Relaxed structures from a DFT study of these cases:
- Zn in place of one Si atom in the top plane of the Co/Si-terminated CoSi(100) surface
- Zn in place of one Si atom 0.6 Å below the Co/Si-terminated CoSi(100) surface
- Zn in place of one Si atom 3.0 Å below the Co/Si-terminated CoSi(100) surface
- Zn in place of one Si atom 4.4 Å below the Co/Si-terminated CoSi(100) surface

They can include metastable forms, forms that only their symmetry keeps from distorting, and reference structures, such as a clean host or a free molecule. Many lattices were held, and may come from another functional. Learned potentials proposed many of the starting structures, and made any amorphous part.

A slab (40 Co, 39 Si and 1 Zn atoms), relaxed in rev-vdW-DF2 with the first 24 atoms held:
80
Lattice="8.833 0 0 0 8.833 0 0 0 23.3" pbc="T T F"
Co 3.776 1.568 5.5
Co 8.193 1.568 5.5
Co 3.776 5.985 5.5
Co 8.193 5.985 5.5
Si 2.903 3.722 5.555
Si 7.319 3.722 5.555
Si 2.903 8.139 5.555
Si 7.319 8.139 5.555
Si 1.514 1.514 6.374
Si 5.93 1.514 6.374
Co 0.64 3.776 6.428
Co 5.056 3.776 6.428
Si 1.514 5.93 6.374
Si 5.93 5.93 6.374
Co 0.64 8.193 6.428
Co 5.056 8.193 6.428
Co 2.848 2.848 7.708
Co 7.265 2.848 7.708
Co 2.848 7.265 7.708
Co 7.265 7.265 7.708
Si 3.722 0.695 7.763
Si 8.139 0.695 7.763
Si 3.722 5.111 7.763
Si 8.139 5.111 7.763
Co 1.577 0.632 8.634
Co 5.994 0.632 8.631
Si 0.689 2.892 8.569
Si 5.104 2.893 8.566
Co 1.576 5.044 8.633
Co 5.994 5.046 8.631
Si 0.687 7.309 8.564
Si 5.104 7.309 8.565
Co 3.778 1.556 9.92
Co 8.197 1.556 9.922
Co 3.778 5.97 9.918
Co 8.195 5.969 9.919
Si 2.899 3.707 9.98
Si 7.324 3.708 9.975
Si 2.903 8.125 9.971
Si 7.32 8.127 9.973
Si 1.513 1.502 10.795
Si 5.932 1.502 10.785
Co 0.642 3.752 10.848
Co 5.057 3.762 10.83
Si 1.511 5.914 10.785
Si 5.928 5.919 10.783
Co 0.638 8.172 10.825
Co 5.057 8.178 10.83
Co 2.836 2.837 12.137
Co 7.252 2.837 12.124
Co 2.837 7.251 12.115
Co 7.249 7.251 12.118
Si 3.72 0.674 12.191
Si 8.156 0.681 12.202
Si 3.722 5.089 12.195
Si 8.141 5.083 12.191
Co 1.573 0.638 12.998
Co 6.007 0.635 13
Si 5.116 2.906 12.992
Co 1.574 5.072 13.01
Co 5.988 5.067 13.009
Si 0.686 7.315 12.988
Si 5.098 7.315 12.997
Si 0.712 2.879 13.062
Co 3.795 1.587 14.283
Co 8.108 1.564 14.317
Co 3.709 5.992 14.311
Co 8.113 5.988 14.294
Si 2.874 3.712 14.55
Si 7.308 3.736 14.538
Si 2.878 8.197 14.523
Si 7.293 8.155 14.545
Co 5.092 3.806 15.112
Co 0.645 3.9 15.121
Si 1.469 6.03 15.145
Co 0.644 8.141 15.09
Co 5.078 8.212 15.107
Si 5.908 1.595 15.154
Si 5.875 6.016 15.155
Zn 1.483 1.607 15.396

A slab (40 Co, 39 Si and 1 Zn atoms), relaxed in rev-vdW-DF2 with the first 24 atoms held:
80
Lattice="8.833 0 0 0 8.833 0 0 0 23.3" pbc="T T F"
Co 3.776 1.568 5.5
Co 8.193 1.568 5.5
Co 3.776 5.985 5.5
Co 8.193 5.985 5.5
Si 2.903 3.722 5.555
Si 7.319 3.722 5.555
Si 2.903 8.139 5.555
Si 7.319 8.139 5.555
Si 1.514 1.514 6.374
Si 5.93 1.514 6.374
Co 0.64 3.776 6.428
Co 5.056 3.776 6.428
Si 1.514 5.93 6.374
Si 5.93 5.93 6.374
Co 0.64 8.193 6.428
Co 5.056 8.193 6.428
Co 2.848 2.848 7.708
Co 7.265 2.848 7.708
Co 2.848 7.265 7.708
Co 7.265 7.265 7.708
Si 3.722 0.695 7.763
Si 8.139 0.695 7.763
Si 3.722 5.111 7.763
Si 8.139 5.111 7.763
Co 1.576 0.632 8.63
Co 5.994 0.632 8.634
Si 0.688 2.894 8.567
Si 5.106 2.895 8.566
Co 1.577 5.048 8.633
Co 5.993 5.046 8.635
Si 0.688 7.309 8.565
Si 5.105 7.308 8.565
Co 3.786 1.554 9.914
Co 8.193 1.558 9.92
Co 3.781 5.968 9.923
Co 8.195 5.97 9.919
Si 2.908 3.711 9.972
Si 7.317 3.708 9.982
Si 2.905 8.125 9.969
Si 7.319 8.126 9.97
Si 1.512 1.503 10.781
Si 5.928 1.507 10.794
Co 0.642 3.758 10.838
Co 5.057 3.759 10.844
Si 1.515 5.918 10.787
Si 5.925 5.916 10.792
Co 0.643 8.179 10.828
Co 5.057 8.178 10.828
Co 2.838 2.825 12.099
Co 7.247 2.84 12.139
Co 2.836 7.258 12.115
Co 7.256 7.258 12.114
Si 3.73 0.677 12.19
Si 8.145 0.681 12.183
Si 3.711 5.077 12.217
Si 8.142 5.096 12.185
Co 1.583 0.647 13.007
Co 6 0.643 13.013
Si 0.728 2.912 13.025
Co 1.561 5.081 13.005
Co 5.992 5.065 13.018
Si 0.695 7.319 12.994
Si 5.116 7.32 12.992
Si 5.076 2.912 13.054
Co 3.755 1.488 14.318
Co 8.155 1.545 14.296
Co 3.749 6.045 14.298
Co 8.151 6 14.297
Si 7.343 3.726 14.472
Si 7.318 8.152 14.534
Si 2.897 8.152 14.55
Zn 2.952 3.75 14.732
Si 1.489 1.605 15.149
Co 0.595 3.793 15.13
Si 1.484 5.997 15.141
Co 0.686 8.211 15.107
Co 5.115 8.207 15.118
Si 5.912 1.565 15.173
Co 5.262 3.79 15.194
Si 5.906 6.029 15.164

A slab (40 Co, 39 Si and 1 Zn atoms), relaxed in rev-vdW-DF2 with the first 24 atoms held:
80
Lattice="8.833 0 0 0 8.833 0 0 0 23.3" pbc="T T F"
Co 3.776 1.568 5.5
Co 8.193 1.568 5.5
Co 3.776 5.985 5.5
Co 8.193 5.985 5.5
Si 2.903 3.722 5.555
Si 7.319 3.722 5.555
Si 2.903 8.139 5.555
Si 7.319 8.139 5.555
Si 1.514 1.514 6.374
Si 5.93 1.514 6.374
Co 0.64 3.776 6.428
Co 5.056 3.776 6.428
Si 1.514 5.93 6.374
Si 5.93 5.93 6.374
Co 0.64 8.193 6.428
Co 5.056 8.193 6.428
Co 2.848 2.848 7.708
Co 7.265 2.848 7.708
Co 2.848 7.265 7.708
Co 7.265 7.265 7.708
Si 3.722 0.695 7.763
Si 8.139 0.695 7.763
Si 3.722 5.111 7.763
Si 8.139 5.111 7.763
Co 1.581 0.632 8.641
Co 6 0.633 8.63
Si 0.69 2.891 8.574
Si 5.113 2.899 8.563
Co 1.575 5.047 8.629
Co 5.994 5.045 8.63
Si 0.692 7.314 8.572
Si 5.106 7.306 8.565
Co 3.785 1.581 9.863
Co 8.201 1.557 9.929
Co 3.772 5.966 9.914
Co 8.189 5.97 9.917
Si 2.894 3.71 9.986
Si 7.307 3.699 9.981
Si 2.921 8.142 10.005
Si 7.325 8.126 9.975
Si 1.541 1.504 10.822
Si 5.9 1.483 10.806
Co 0.622 3.769 10.84
Co 5.052 3.758 10.839
Si 1.497 5.914 10.78
Si 5.925 5.914 10.785
Co 5.098 8.138 10.793
Co 0.641 8.18 10.834
Co 7.227 2.839 12.136
Co 2.798 7.194 12.119
Co 7.247 7.25 12.13
Zn 3.715 0.683 12.212
Si 8.144 0.688 12.195
Co 2.791 2.925 12.158
Si 3.71 5.088 12.201
Si 8.118 5.091 12.198
Si 0.661 2.91 13.019
Si 5.056 2.871 13.011
Co 1.539 5.077 13.04
Co 5.969 5.065 13.021
Si 0.672 7.328 13.01
Si 5.082 7.346 12.98
Co 6.062 0.646 13.05
Co 1.474 0.675 13.062
Co 8.113 1.595 14.348
Co 3.7 6.01 14.308
Co 8.121 5.995 14.315
Co 3.683 1.618 14.435
Si 7.279 3.755 14.549
Si 2.876 8.199 14.478
Si 2.861 3.769 14.562
Si 7.297 8.154 14.55
Co 0.64 3.819 15.136
Co 5.068 3.825 15.12
Co 0.653 8.215 15.144
Co 5.069 8.228 15.107
Si 1.436 1.618 15.195
Si 5.86 1.62 15.173
Si 1.454 6.029 15.176
Si 5.862 6.033 15.152

A slab (40 Co, 39 Si and 1 Zn atoms), relaxed in rev-vdW-DF2 with the first 24 atoms held:
80
Lattice="8.833 0 0 0 8.833 0 0 0 23.3" pbc="T T F"
Co 3.776 1.568 5.5
Co 8.193 1.568 5.5
Co 3.776 5.985 5.5
Co 8.193 5.985 5.5
Si 2.903 3.722 5.555
Si 7.319 3.722 5.555
Si 2.903 8.139 5.555
Si 7.319 8.139 5.555
Si 1.514 1.514 6.374
Si 5.93 1.514 6.374
Co 0.64 3.776 6.428
Co 5.056 3.776 6.428
Si 1.514 5.93 6.374
Si 5.93 5.93 6.374
Co 0.64 8.193 6.428
Co 5.056 8.193 6.428
Co 2.848 2.848 7.708
Co 7.265 2.848 7.708
Co 2.848 7.265 7.708
Co 7.265 7.265 7.708
Si 3.722 0.695 7.763
Si 8.139 0.695 7.763
Si 3.722 5.111 7.763
Si 8.139 5.111 7.763
Co 1.577 0.618 8.617
Co 5.991 0.606 8.555
Si 0.7 2.911 8.563
Si 5.114 2.872 8.601
Co 5.999 5.041 8.639
Co 1.575 5.06 8.634
Si 0.681 7.316 8.571
Si 5.107 7.31 8.571
Co 3.697 1.563 9.896
Co 8.271 1.582 9.898
Co 3.763 5.981 9.91
Co 8.189 5.994 9.923
Si 2.905 3.723 9.981
Si 7.312 3.696 10.006
Si 2.9 8.135 9.983
Si 7.294 8.172 9.991
Si 1.529 1.515 10.794
Zn 5.937 1.515 10.788
Co 0.651 3.787 10.842
Si 1.509 5.941 10.791
Si 5.939 5.942 10.791
Co 5.033 8.107 10.842
Co 0.634 8.197 10.843
Co 5.04 3.843 10.86
Co 2.855 2.857 12.141
Co 2.839 7.262 12.137
Co 7.269 7.275 12.143
Si 3.772 0.698 12.169
Si 8.133 0.717 12.193
Co 7.318 2.903 12.192
Si 3.73 5.116 12.214
Si 8.158 5.121 12.206
Co 1.604 0.666 13.019
Si 0.713 2.918 13.015
Si 5.15 2.9 12.991
Co 1.587 5.091 13.033
Co 6.008 5.091 13.04
Si 0.696 7.345 13.014
Si 5.12 7.33 13.02
Co 6.025 0.637 13.108
Co 3.755 1.58 14.309
Co 8.17 1.583 14.34
Co 3.741 5.998 14.333
Co 8.16 6.007 14.333
Si 2.919 3.747 14.528
Si 7.336 3.756 14.545
Si 2.914 8.173 14.532
Si 7.332 8.17 14.576
Co 0.707 3.814 15.131
Co 5.113 3.803 15.122
Co 0.702 8.232 15.13
Si 1.503 1.611 15.171
Si 5.905 1.613 15.204
Si 1.49 6.033 15.179
Si 5.903 6.021 15.189
Co 5.101 8.215 15.15
